Monoclinic Sr4Bi3SbO14 from first principles

This crystal was modelled from Ca2Bi2O7 (Imma; itself a constructed crystal) by replacing 25% of the Bi by Sb in an ordered pattern, then replacing Ca by Sr.

How was it computed?
Structure relaxed by r2SCAN in the program VASP. Also run on that structure: the hybrid HSE06 (VASP). Relaxed separately: PBEsol (VASP).

Computing times, on virtual CPUs of a shared Intel Xeon server
Method | k-points | One run
r2SCAN (VASP) | 6×6×6 | 9.5 min on 16 CPUs
PBEsol (VASP) | 6×6×6 | 4.7 min on 16 CPUs
HSE06 (VASP) | 3×3×3 | 80 min on 16 CPUs
One run is the wall time to compute the 22-atom cell from scratch, at fixed geometry with those k-points, plus any analysis of its bands, orbitals and charges, which differs between methods.

Spin-orbit coupling is left out of the properties listed below, though the crystal holds Bi and Sb.

Where are the atoms?
The crystal is monoclinic, C2/m (No. 12), with a = 13.237 Å, b = 7.741 Å, c = 7.875 Å, β = 125.9°. Its sites are O 4i (0.2382, 0, 0.097), 4i (0.5880, 0, 0.305), 4i (0.0952, 0, 0.368), 8j (0.1143, 0.301, 0.051), 8j (0.3796, 0.287, 0.323); Sr 2d (0, 1/2, 1/2), 2a (0, 0, 0), 4f (1/4, 1/4, 1/2); Sb 2b (0, 1/2, 0); Bi 2c (0, 0, 1/2), 4e (1/4, 1/4, 0).

What is known of its stability?
At 0 K, the machine-learned potential SevenNet-l3i5 finds no imaginary vibration at the zone centre.

What does the calculation predict?
Band gap (eV): r2SCAN gives 0.71, HSE06 gives 1.62, PBEsol gives 0.32
Formation energy (eV/atom): r2SCAN gives −2.023, PBEsol gives −1.911
Volume per atom (Å³): r2SCAN gives 14.85, PBEsol gives 14.78
Harmonic-mean electron mass (m_e): r2SCAN gives 0.311, PBEsol gives 0.270
Harmonic-mean hole mass (m_e): PBEsol gives 1.97

In r2SCAN the gap is indirect; the valence edge is mainly O p; the conduction edge is mainly O p and Bi s.